Relaxed structures: Fm-3m HfB12(110) on F-43m NiMnSb(110)

2 cells of HfB12(110) on 3 of NiMnSb(110), with [001] along [1-1-2]; the film is strained by −2.4% and −2.4% in the plane and +0.8% along its normal. The learned potential PET-MAD placed the film on the substrate, for up to three pairs of terminations. DFT then relaxed up to 6 Å on each side of the interface, with the rest of the substrate held and the rest of the film rigid, and the same atoms of each slab alone.

The interface (96 B, 8 Hf, 18 Mn, 18 Ni and 18 Sb atoms), relaxed in r2SCAN+rVV10:
158
Lattice="4.1483 5.8666 0 -8.2965 5.8666 0 0 0 35.84" pbc="T T F"
Ni 0 1.467 7.129
Mn -2.074 2.933 7.129
Mn 2.074 2.933 7.129
Sb -6.222 5.867 7.129
Sb -2.074 5.867 7.129
Sb 2.074 5.867 7.129
Ni -4.148 7.333 7.129
Ni 0 7.333 7.129
Mn -2.074 8.8 7.129
Mn 0 0 9.203
Sb -4.148 2.933 9.203
Sb 0 2.933 9.203
Ni -6.222 4.4 9.203
Ni -2.074 4.4 9.203
Ni 2.074 4.4 9.203
Mn -4.148 5.867 9.203
Mn 0 5.867 9.203
Sb -4.148 8.8 9.203
Ni 0 1.467 11.277
Mn -2.074 2.933 11.277
Mn 2.074 2.933 11.277
Sb -6.222 5.867 11.277
Sb -2.074 5.867 11.277
Sb 2.074 5.867 11.277
Ni -4.148 7.333 11.277
Ni 0 7.333 11.277
Mn -2.074 8.8 11.277
Sb 0.004 2.938 13.329
Ni 2.083 4.394 13.346
Mn -4.151 5.841 13.348
Mn -4.131 11.717 13.329
Ni -2.083 4.392 13.383
Mn -0.021 5.841 13.351
Sb -4.15 8.773 13.352
Sb 0.006 8.771 13.359
Ni -2.074 10.244 13.351
Ni 0.034 1.458 15.354
Mn -2.065 2.929 15.446
Mn 2.087 2.954 15.415
Sb 2.096 5.875 15.403
Ni -0.001 7.244 15.412
Ni -4.148 7.259 15.418
Mn -2.092 8.756 15.384
Sb -6.198 5.815 15.454
Sb -2.103 5.819 15.536
Sb 0.035 3.075 17.296
Sb -4.208 8.78 17.35
Mn -8.193 5.954 17.393
Sb -0.032 8.748 17.358
Ni 2.216 4.628 17.611
Ni -2.122 10.187 17.585
Ni -2.213 4.444 17.724
Mn -0.005 5.894 17.672
Mn -4.257 5.924 17.751
B 1.81 5.79 19.267
B -0.106 2.235 19.431
B -5.325 4.892 19.42
B -1.214 5.213 19.412
B 3.416 5.218 19.38
B -4.855 7.921 19.429
B 0.353 0.692 19.487
B -3.63 3.862 19.474
B -0.677 8.127 19.508
B -2.173 9.248 19.452
B 0.427 5.274 20.079
B -6.604 7.641 20.127
B -1.203 0.897 20.152
B -0.555 3.703 20.162
B -5.292 6.433 20.181
B -5.109 9.577 20.175
B -0.709 6.617 20.306
B -3.583 8.708 20.308
B -2.221 4.26 20.367
B -4.97 3.622 20.458
B -2.305 6.02 20.694
B -3.703 7.024 20.687
B 1.859 3.153 21.268
Hf -3.084 2.208 21.407
B 0.52 4.133 21.386
Hf -7.039 5.002 21.36
B -1.007 0.761 21.875
B -1.066 3.597 21.876
B 0.416 5.766 21.853
B -6.484 7.411 21.912
B -4.918 9.536 21.928
B -1.162 6.477 22.035
B -4.906 6.608 21.998
B -3.682 8.282 22.043
B -5.04 3.606 22.108
B -2.299 4.83 22.055
B 0.451 1.133 22.799
B -0.953 2.203 22.834
B 3.267 5.115 22.794
B 1.786 6.09 22.818
B -3.603 4.217 22.924
B -0.803 5.02 22.867
B -5.019 5.18 22.889
B -0.99 7.908 22.911
B -5.21 8.115 22.852
B -2.372 8.908 22.9
B -2.34 1.691 23.749
B -3.684 2.64 23.698
B -6.466 4.607 23.704
B -7.807 5.559 23.76
Hf 1.136 3.637 23.927
Hf -3.04 6.571 23.954
B 0.486 1.185 24.646
B -0.936 2.165 24.647
B -3.662 4.119 24.646
B -5.084 5.098 24.647
B -0.963 5.119 24.587
B 3.225 5.063 24.645
B 1.828 6.076 24.647
B -0.923 7.996 24.645
B -5.112 8.053 24.587
B -2.32 9.01 24.647
B -0.961 3.605 25.453
B -2.361 4.594 25.544
B 0.464 5.623 25.456
B -5.11 6.538 25.453
B -0.937 6.612 25.543
B -6.51 7.527 25.544
B -3.684 8.556 25.456
B -5.085 9.546 25.543
B -0.875 0.655 25.606
B -5.023 3.589 25.606
Hf -2.953 2.124 26.148
Hf -7.101 5.057 26.148
B 1.725 3.218 26.298
B -2.423 6.151 26.298
B 0.38 4.169 26.36
B -3.768 7.102 26.36
B -1.099 3.601 27.192
B 0.424 5.753 27.194
B -5.248 6.534 27.192
B -3.724 8.686 27.194
B -0.733 0.554 27.328
B -4.881 3.488 27.328
B -2.349 4.827 27.379
B -1.15 6.52 27.38
B -6.497 7.76 27.379
B -5.298 9.454 27.38
B -0.827 5.024 28.147
B -4.975 7.957 28.147
B -1.053 2.196 28.17
B -5.201 5.129 28.17
B 1.761 6.173 28.178
B -2.387 9.106 28.178
B 0.417 1.459 28.302
B -3.732 4.392 28.302
B 2.948 5.034 28.303
B -1.201 7.968 28.303
Hf 0.972 3.748 28.578
Hf -3.176 6.682 28.578
B -2.564 1.847 28.75
B -3.86 2.767 28.653
B -6.712 4.78 28.75
B -8.008 5.701 28.653

The strained slab of Fm-3m HfB12(110) alone (96 B and 8 Hf atoms), relaxed in r2SCAN+rVV10:
104
Lattice="4.1483 5.8666 0 -8.2965 5.8666 0 0 0 22.4" pbc="T T F"
B -0.578 3.763 6.511
B -1.195 5.266 6.47
B -4.725 6.696 6.511
B -5.342 8.199 6.469
B 0.406 0.725 6.572
B -0.505 2.163 6.637
B -3.743 3.656 6.573
B -4.658 5.095 6.636
B 0.433 5.186 6.568
B 3.618 5.265 6.558
B 1.99 5.639 6.574
B -3.713 8.118 6.568
B -0.528 8.198 6.559
B -2.156 8.574 6.572
B -2.282 4.245 7.228
B -0.613 6.623 7.245
B -6.429 7.177 7.228
B -4.76 9.556 7.244
B -1.126 0.814 7.473
B -5.275 3.746 7.478
B 2.018 2.98 7.833
B -2.13 5.913 7.836
B 0.624 3.923 7.852
B -3.523 6.857 7.852
Hf -7.079 5.005 8.361
Hf 1.225 7.931 8.364
B -2.231 4.381 8.972
B -0.733 6.512 8.981
B -6.38 7.318 8.973
B -4.884 9.445 8.981
B -1.038 0.734 9.19
B -5.193 3.672 9.194
B -0.581 3.704 9.192
B 0.458 5.172 9.177
B -4.729 6.637 9.191
B -3.691 8.105 9.175
B 0.571 1.061 9.935
B -3.579 3.99 9.932
B 3.336 4.975 9.939
B -0.809 7.912 9.936
B -0.711 2.219 10.011
B -1.045 5.138 10
B -4.857 5.154 10.012
B 1.814 5.798 10.002
B -5.19 8.07 10.001
B -2.336 8.728 10.002
B 1.945 7.421 10.704
B -2.202 10.354 10.702
B -3.567 2.522 10.828
B -7.716 5.456 10.825
Hf 1.164 3.577 11.126
Hf -2.99 6.515 11.129
B -0.915 5.046 11.707
B -5.063 7.98 11.707
B 0.534 1.113 11.766
B -0.887 2.092 11.767
B -3.614 4.046 11.766
B -5.036 5.026 11.767
B 3.274 4.99 11.764
B 1.877 6.004 11.767
B -0.875 7.923 11.764
B -2.272 8.937 11.767
B -0.913 3.532 12.573
B 0.512 5.55 12.575
B -5.062 6.465 12.573
B -3.636 8.484 12.575
B -2.313 4.521 12.664
B 3.322 6.449 12.726
B -0.889 6.539 12.663
B -6.461 7.454 12.664
B -0.826 9.383 12.726
B -5.037 9.473 12.663
Hf 1.244 7.918 13.267
Hf -2.905 10.851 13.267
B 1.773 3.145 13.418
B -2.375 6.078 13.418
B 0.428 4.096 13.479
B -3.72 7.029 13.479
B -1.051 3.528 14.312
B 0.472 5.68 14.314
B -5.199 6.462 14.312
B -3.676 8.613 14.314
B 3.464 6.348 14.447
B -0.684 9.281 14.447
B -2.301 4.754 14.499
B -1.101 6.448 14.499
B -6.449 7.687 14.499
B -5.25 9.381 14.499
B -1.005 2.123 15.29
B -0.779 4.951 15.267
B -5.153 5.057 15.29
B 1.81 6.1 15.298
B -4.927 7.884 15.267
B -2.339 9.033 15.298
B 0.465 1.386 15.421
B -3.683 4.319 15.421
B 2.996 4.962 15.422
B -1.152 7.895 15.422
Hf 1.021 3.676 15.698
Hf -3.128 6.609 15.698
B -3.811 2.695 15.773
B -7.96 5.628 15.773
B 1.633 7.641 15.869
B -2.516 10.574 15.869

The interface (96 B, 8 Hf, 18 Mn, 18 Ni and 18 Sb atoms), relaxed in r2SCAN+rVV10:
158
Lattice="4.1483 5.8666 0 -8.2965 5.8666 0 0 0 35.84" pbc="T T F"
Ni 0 1.467 7.125
Mn -2.074 2.933 7.125
Mn 2.074 2.933 7.125
Sb -6.222 5.867 7.125
Sb -2.074 5.867 7.125
Sb 2.074 5.867 7.125
Ni -4.148 7.333 7.125
Ni 0 7.333 7.125
Mn -2.074 8.8 7.125
Mn 0 0 9.199
Sb -4.148 2.933 9.199
Sb 0 2.933 9.199
Ni -6.222 4.4 9.199
Ni -2.074 4.4 9.199
Ni 2.074 4.4 9.199
Mn -4.148 5.867 9.199
Mn 0 5.867 9.199
Sb -4.148 8.8 9.199
Ni 0 1.467 11.273
Mn -2.074 2.933 11.273
Mn 2.074 2.933 11.273
Sb -6.222 5.867 11.273
Sb -2.074 5.867 11.273
Sb 2.074 5.867 11.273
Ni -4.148 7.333 11.273
Ni 0 7.333 11.273
Mn -2.074 8.8 11.273
Sb -4.151 2.976 13.347
Sb -0.015 2.969 13.342
Ni 2.081 4.418 13.318
Mn -0.021 5.905 13.345
Mn 0.02 0.041 13.357
Ni -6.225 4.438 13.391
Ni -2.083 4.449 13.39
Mn -4.163 5.913 13.399
Sb -4.125 8.816 13.35
Sb 2.08 6.019 15.302
Mn -6.206 8.773 15.276
Ni -0.018 7.394 15.415
Ni 0.028 1.545 15.466
Mn -2.064 3.026 15.464
Sb -6.23 5.881 15.527
Sb -2.084 5.912 15.527
Ni -4.16 7.371 15.502
Mn -2.11 8.862 15.46
Ni 2.041 4.474 17.122
Sb -4.168 3.003 17.449
Sb 0.044 3.079 17.528
Mn -0.088 0.151 17.613
Mn 0.022 6.011 17.569
Sb -4.209 9.02 17.552
Ni -6.158 4.476 17.676
Ni -2.142 4.539 17.698
Mn -4.161 6.072 17.678
B -5.861 5.872 19.11
B -1.598 2.878 19.244
B -2.923 3.829 19.432
B -7.182 6.8 19.389
Hf -2.268 7.776 19.417
Hf 1.874 4.788 19.518
B -2.864 5.499 19.655
B -0.341 0.251 19.849
B -1.599 1.356 19.928
B 1.263 2.491 19.918
B -4.439 3.165 19.869
B -5.718 4.314 19.869
B -4.37 6.247 19.909
B -0.044 6.152 19.853
B -4.209 9.063 19.962
B -0.18 3.311 20.109
B -4.055 4.649 20.648
B -1.525 5.9 20.717
B 0.018 1.661 20.77
B -0.263 7.61 20.782
B -5.661 8.759 20.82
B -2.87 9.726 20.844
B -4.384 10.574 20.809
B -0.234 4.752 20.909
B 1.249 6.775 20.874
B -4.358 7.615 20.873
B -2.921 8.193 21.727
Hf -2.159 3.203 21.823
B 2.567 4.307 21.815
B 1.23 5.257 21.78
Hf -6.316 6.185 21.783
B -1.605 7.245 21.769
B -4.184 4.689 22.438
B -0.056 1.754 22.501
B -1.537 5.714 22.556
B 1.272 6.731 22.636
B -4.285 7.633 22.626
B -0.156 7.698 22.594
B -5.677 8.661 22.617
B -2.854 9.668 22.614
B -4.288 10.63 22.613
B -0.139 4.721 22.653
B -0.115 0.29 23.448
B -1.515 1.332 23.418
B 1.311 2.3 23.441
B -4.257 3.236 23.42
B -0.134 3.276 23.419
B -5.644 4.289 23.385
B -2.835 5.228 23.415
B -4.287 6.192 23.396
B -0.141 6.219 23.53
B -4.243 9.128 23.522
B -1.524 2.803 24.336
B -2.854 3.742 24.337
Hf 1.958 4.738 24.334
B -5.672 5.736 24.336
B -7.002 6.675 24.337
Hf -2.19 7.671 24.334
B -0.158 0.239 25.203
B -1.572 1.24 25.202
B 1.347 2.368 25.203
B -4.306 3.173 25.203
B -0.067 3.368 25.202
B -5.721 4.173 25.202
B -2.801 5.301 25.203
B -0.114 6.205 25.209
B -4.215 6.301 25.202
B -4.263 9.138 25.209
B -0.11 1.803 25.913
B -4.259 4.736 25.913
B -0.022 4.757 26.157
B -1.506 5.798 26.16
B 1.281 6.599 26.157
B -4.17 7.691 26.157
B -0.194 7.652 26.163
B -5.654 8.732 26.16
B -2.867 9.532 26.157
B -4.342 10.586 26.163
Hf -2.19 3.267 26.934
Hf -6.338 6.2 26.934
B 2.667 4.238 27.363
B 1.261 5.233 27.362
B -1.482 7.171 27.363
B -2.887 8.166 27.362
B -0.109 1.8 27.494
B -4.257 4.734 27.494
B -0.221 4.54 28.015
B -1.647 5.546 28.017
B 1.417 6.862 28.015
B -4.369 7.474 28.015
B -0.005 7.867 28.023
B -5.795 8.479 28.017
B -2.731 9.795 28.015
B -4.153 10.8 28.023
B -0.115 6.206 28.411
B -4.264 9.139 28.411
B 0.13 0.599 28.666
B -1.333 1.635 28.659
B 1.108 1.97 28.664
B -0.358 3.011 28.662
B -4.018 3.532 28.666
B -5.481 4.569 28.659
B -3.04 4.904 28.664
B -4.507 5.944 28.662

The strained slab of Fm-3m HfB12(110) alone (96 B and 8 Hf atoms), relaxed in r2SCAN+rVV10:
104
Lattice="4.1483 5.8666 0 -8.2965 5.8666 0 0 0 22.4" pbc="T T F"
B -1.743 2.999 6.459
B -3.022 3.92 6.533
B -5.891 5.932 6.459
B -7.17 6.853 6.533
Hf 1.827 4.885 6.598
Hf -2.322 7.819 6.598
B -0.351 0.335 6.971
B 1.238 2.593 6.968
B -4.499 3.268 6.971
B -2.91 5.527 6.967
B 0.045 6.143 7.124
B -4.104 9.077 7.123
B -1.488 1.519 7.153
B -0.26 3.265 7.16
B -5.636 4.452 7.153
B -4.408 6.199 7.159
B 0.115 1.696 7.947
B -4.033 4.629 7.946
B -1.501 5.964 7.889
B -0.298 7.661 7.89
B -5.65 8.897 7.889
B -4.446 10.595 7.891
B -0.289 4.73 8.063
B 1.269 6.928 8.059
B -4.436 7.663 8.062
B -2.879 9.861 8.059
B 1.178 5.343 8.818
B -2.969 8.276 8.819
B 2.523 4.392 8.91
B -1.625 7.325 8.91
Hf -2.17 3.311 9.122
Hf -6.319 6.245 9.121
B -0.041 1.806 9.705
B -4.189 4.739 9.704
B -0.133 4.776 9.812
B -1.534 5.809 9.752
B 1.276 6.77 9.81
B -4.281 7.709 9.812
B -0.167 7.745 9.754
B -5.682 8.743 9.753
B -2.872 9.704 9.81
B -4.316 10.678 9.755
B -0.122 0.326 10.639
B -1.515 1.367 10.617
B 1.327 2.374 10.639
B -4.27 3.26 10.639
B -0.117 3.342 10.617
B -5.663 4.3 10.617
B -2.821 5.308 10.638
B -4.266 6.275 10.617
B -0.119 6.261 10.721
B -4.267 9.194 10.721
B -1.522 2.854 11.54
B -2.851 3.793 11.541
Hf 1.96 4.789 11.538
B -5.67 5.787 11.54
B -6.999 6.726 11.541
Hf -2.188 7.723 11.538
B -0.155 0.29 12.407
B -1.57 1.291 12.406
B 1.35 2.419 12.407
B -4.303 3.224 12.407
B -0.065 3.419 12.406
B -5.718 4.224 12.406
B -2.799 5.352 12.407
B -0.112 6.256 12.413
B -4.213 6.352 12.406
B -4.26 9.189 12.413
B -0.108 1.854 13.116
B -4.256 4.787 13.116
B -0.019 4.809 13.361
B -1.504 5.85 13.364
B 1.284 6.65 13.361
B -4.168 7.742 13.361
B -0.192 7.704 13.367
B -5.652 8.783 13.364
B -2.865 9.583 13.361
B -4.34 10.637 13.367
Hf -2.187 3.318 14.138
Hf -6.336 6.251 14.138
B 2.669 4.289 14.567
B 1.264 5.284 14.566
B -1.479 7.222 14.567
B -2.884 8.217 14.566
B -0.106 1.851 14.698
B -4.254 4.785 14.698
B -0.218 4.591 15.219
B -1.644 5.597 15.221
B 1.42 6.913 15.219
B -4.367 7.525 15.219
B -0.002 7.918 15.227
B -5.792 8.53 15.221
B -2.729 9.846 15.219
B -4.151 10.851 15.227
B -0.113 6.257 15.615
B -4.261 9.19 15.615
B 0.133 0.65 15.869
B -1.33 1.686 15.863
B 1.111 2.021 15.868
B -0.356 3.062 15.866
B -4.015 3.583 15.869
B -5.478 4.62 15.863
B -3.038 4.955 15.868
B -4.504 5.995 15.866

The interface (96 B, 8 Hf, 18 Mn, 18 Ni and 18 Sb atoms), relaxed in r2SCAN+rVV10:
158
Lattice="4.1483 5.8666 0 -8.2965 5.8666 0 0 0 35.84" pbc="T T F"
Ni 0 1.467 6.902
Mn -2.074 2.933 6.902
Mn 2.074 2.933 6.902
Sb -6.222 5.867 6.902
Sb -2.074 5.867 6.902
Sb 2.074 5.867 6.902
Ni -4.148 7.333 6.902
Ni 0 7.333 6.902
Mn -2.074 8.8 6.902
Mn 0 0 8.976
Sb -4.148 2.933 8.976
Sb 0 2.933 8.976
Ni -6.222 4.4 8.976
Ni -2.074 4.4 8.976
Ni 2.074 4.4 8.976
Mn -4.148 5.867 8.976
Mn 0 5.867 8.976
Sb -4.148 8.8 8.976
Ni 0 1.467 11.05
Mn -2.074 2.933 11.05
Mn 2.074 2.933 11.05
Sb -6.222 5.867 11.05
Sb -2.074 5.867 11.05
Sb 2.074 5.867 11.05
Ni -4.148 7.333 11.05
Ni 0 7.333 11.05
Mn -2.074 8.8 11.05
Sb 0.005 2.921 13.12
Ni -2.087 4.387 13.119
Mn 0.001 5.832 13.11
Mn -4.162 5.88 13.134
Sb -4.134 8.796 13.135
Sb -0.009 8.781 13.119
Mn -4.143 11.717 13.125
Ni -6.209 4.411 13.154
Ni 2.082 4.392 13.152
Mn -2.131 2.912 15.137
Ni 0.019 1.421 15.169
Sb -2.116 5.847 15.2
Ni -0.006 7.238 15.156
Ni -4.125 7.361 15.25
Mn -6.18 8.773 15.208
Mn -2.042 8.817 15.213
Sb 2.094 5.819 15.282
Sb -6.174 5.855 15.295
Sb -0.106 3.081 17.012
Sb 0.043 8.593 17.228
Ni -2.21 4.467 17.335
Mn -0.114 5.898 17.341
Sb -4.017 8.851 17.313
Mn -0.034 0.204 17.382
Ni -6.154 4.399 17.383
Ni 2.119 4.358 17.437
Mn -4.071 6.011 17.424
B -1.925 6.163 18.639
B -0.463 1.846 18.943
B -3.589 4.244 18.854
B 0.781 4.804 18.935
B -3.201 7.301 18.895
B -5.117 5.127 18.996
B 2.055 3.5 19.137
B 0.576 6.629 19.061
B -7.357 6.669 19.146
B -2.895 10.793 19.093
B -1.988 4.602 19.448
B -0.591 3.634 19.499
B -4.745 6.733 19.512
B -6.109 7.701 19.603
Hf -1.365 8.682 20.03
Hf 2.821 5.731 20.118
B 0.82 4.222 20.619
B -3.293 4.272 20.637
B -2 6.019 20.587
B -3.393 7.192 20.625
B 0.73 7.168 20.637
B -0.618 2.292 20.656
B -4.805 5.292 20.697
B -3.364 10.151 20.66
B 0.878 1.328 20.798
B 2.184 3.14 20.785
B -1.969 1.814 21.529
B -3.381 2.839 21.512
B -0.697 6.577 21.523
B -3.366 8.597 21.528
B 0.725 2.801 21.643
B -6.094 4.77 21.602
B 0.749 5.625 21.564
B -3.404 5.73 21.578
B -4.779 9.592 21.574
B -7.488 5.778 21.658
B 2.153 6.181 22.449
B -0.655 8.146 22.383
B -1.98 9.112 22.447
B 3.501 5.24 22.459
Hf -5.45 7.173 22.62
Hf -1.341 4.235 22.651
B -1.99 1.825 23.314
B -3.422 2.812 23.323
B 0.745 2.78 23.314
B -6.137 4.745 23.345
B -3.396 5.708 23.288
B 0.733 5.668 23.329
B -0.682 6.681 23.334
B -3.412 8.609 23.308
B -7.566 5.737 23.393
B -4.818 9.623 23.357
B 0.736 1.271 24.232
B -0.666 2.281 24.198
B 2.161 3.287 24.234
B -3.412 4.204 24.232
B 0.74 4.272 24.198
B -4.814 5.215 24.198
B -1.988 6.22 24.234
B -3.408 7.205 24.198
B 0.748 7.174 24.222
B -3.4 10.107 24.222
Hf 2.806 5.72 24.937
Hf -1.343 8.654 24.937
B -0.65 3.763 25.099
B -2.002 4.719 25.095
B -4.798 6.697 25.099
B -6.15 7.652 25.095
B 0.772 7.157 25.861
B -3.377 10.09 25.861
B -0.676 2.234 25.988
B 0.787 4.298 25.989
B -4.824 5.167 25.988
B -3.361 7.231 25.989
B 0.729 1.238 26.067
B 2.191 3.299 26.069
B -3.42 4.172 26.067
B -1.957 6.233 26.069
B -2.014 1.672 26.853
B -3.442 2.676 26.911
B -6.162 4.605 26.853
B -7.59 5.609 26.911
B 0.872 5.747 26.852
B -0.558 6.746 26.916
B -3.277 8.681 26.852
B -4.706 9.679 26.916
B 0.723 2.793 26.985
B -3.425 5.726 26.985
Hf -1.348 4.25 27.293
Hf -5.496 7.184 27.293
B 2.186 6.171 28.155
B -0.45 8.014 28.169
B -1.962 9.104 28.155
B -4.599 10.947 28.169
B -2.774 2.032 28.512
B -6.922 4.966 28.512
B 0.274 6.306 28.507
B -3.874 9.239 28.507
B 0.245 3.109 28.661
B -3.904 6.043 28.661
B -1.22 2.365 28.882
B 0.427 4.726 28.915
B -5.368 5.298 28.882
B -3.721 7.659 28.915

The strained slab of Fm-3m HfB12(110) alone (96 B and 8 Hf atoms), relaxed in r2SCAN+rVV10:
104
Lattice="4.1483 5.8666 0 -8.2965 5.8666 0 0 0 24" pbc="T T F"
B -3.542 3.287 6.917
B -7.725 6.197 6.898
B -1.167 6.633 6.931
B -5.327 9.534 6.949
B 0.32 7.474 7.193
B -3.84 10.395 7.191
B 0.234 1.882 7.278
B 1.377 3.576 7.27
B -3.925 4.83 7.277
B -2.753 6.507 7.273
B -1.939 4.688 7.503
B -6.066 7.65 7.505
B -0.399 3.578 7.568
B -4.54 6.522 7.569
Hf 2.741 5.739 8.325
Hf -1.394 8.688 8.325
B 0.734 7.192 8.835
B -3.414 10.127 8.834
B 0.95 1.385 8.931
B -0.523 2.365 8.865
B 2.138 3.078 8.936
B 0.7 4.115 8.877
B -3.206 4.314 8.933
B -4.672 5.306 8.869
B -2.013 6.005 8.934
B -3.442 7.051 8.873
B -1.909 1.833 9.701
B -6.058 4.77 9.702
B 0.747 5.603 9.707
B -3.397 8.539 9.705
B -3.288 2.857 9.8
B -7.436 5.793 9.797
B -0.67 6.571 9.802
B -4.815 9.506 9.804
B 0.787 2.754 9.952
B -3.361 5.688 9.951
B 3.526 5.223 10.584
B 2.166 6.178 10.614
B -0.623 8.155 10.584
B -1.981 9.113 10.613
Hf -1.277 4.218 10.904
Hf -5.425 7.152 10.904
B -1.972 1.817 11.518
B -6.121 4.751 11.518
B 0.752 5.672 11.52
B -3.396 8.605 11.519
B -3.413 2.807 11.577
B 0.773 2.766 11.577
B -7.561 5.741 11.576
B -3.375 5.7 11.576
B -0.66 6.702 11.579
B -4.808 9.636 11.58
B -0.65 2.28 12.43
B 0.756 4.271 12.429
B -4.798 5.214 12.43
B -3.393 7.204 12.429
B 0.752 1.27 12.464
B 2.176 3.286 12.465
B -3.396 4.203 12.464
B -1.972 6.219 12.465
B 0.764 7.173 12.453
B -3.384 10.106 12.453
Hf 2.822 5.719 13.168
Hf -1.327 8.653 13.168
B -0.634 3.762 13.33
B -1.986 4.718 13.326
B -4.782 6.696 13.33
B -6.134 7.651 13.326
B 0.787 7.156 14.093
B -3.361 10.089 14.093
B -0.66 2.233 14.219
B 0.803 4.297 14.22
B -4.809 5.166 14.219
B -3.346 7.23 14.22
B 0.745 1.238 14.298
B 2.207 3.299 14.3
B -3.404 4.171 14.298
B -1.941 6.232 14.3
B -1.998 1.671 15.084
B -3.426 2.675 15.142
B -6.146 4.604 15.084
B -7.575 5.609 15.142
B 0.887 5.746 15.083
B -0.542 6.745 15.147
B -3.261 8.68 15.083
B -4.69 9.678 15.147
B 0.739 2.792 15.216
B -3.409 5.725 15.216
Hf -1.332 4.249 15.524
Hf -5.48 7.183 15.524
B 2.202 6.17 16.387
B -0.435 8.013 16.4
B -1.946 9.104 16.387
B -4.583 10.946 16.4
B -2.758 2.031 16.743
B -6.906 4.965 16.743
B 0.29 6.305 16.739
B -3.859 9.238 16.739
B 0.261 3.108 16.892
B -3.888 6.042 16.892
B -1.204 2.364 17.113
B 0.443 4.725 17.146
B -5.352 5.297 17.113
B -3.705 7.658 17.146
